Relaxed crystal structures

Fe9Sn (P4/mmm), relaxed in r2SCAN:
{"group": "P4/mmm", "cell": {"a": 3.022, "c": 14.023}, "sites": [["Sn", "1a", 0, 0, 0], ["Fe", "2h", 0.5, 0.5, 0.1228], ["Fe", "2g", 0, 0, 0.2101], ["Fe", "2h", 0.5, 0.5, 0.3082], ["Fe", "2g", 0, 0, 0.4032], ["Fe", "1d", 0.5, 0.5, 0.5]]}

Fe5Sn (Cmmm), relaxed in r2SCAN:
{"group": "Cmmm", "cell": {"a": 8.873, "b": 4.203, "c": 4.238}, "sites": [["Sn", "2a", 0, 0, 0], ["Fe", "2c", 0.5, 0, 0.5], ["Fe", "4g", 0.3222, 0, 0], ["Fe", "4h", 0.1771, 0, 0.5]]}

Fe6Sn (R-3m), relaxed in r2SCAN:
{"group": "R-3m", "cell": {"a": 4.177, "c": 18.002}, "sites": [["Sn", "3a", 0, 0, 0], ["Fe", "6c", 0, 0, 0.277], ["Fe", "6c", 0, 0, 0.4293], ["Fe", "6c", 0, 0, 0.1468]]}

Fe9Sn (Cmmm), relaxed in r2SCAN:
{"group": "Cmmm", "cell": {"a": 14.687, "b": 4.133, "c": 4.138}, "sites": [["Sn", "2a", 0, 0, 0], ["Fe", "2c", 0.5, 0, 0.5], ["Fe", "4g", 0.3903, 0, 0], ["Fe", "4h", 0.1095, 0, 0.5], ["Fe", "4g", 0.2016, 0, 0], ["Fe", "4h", 0.2979, 0, 0.5]]}
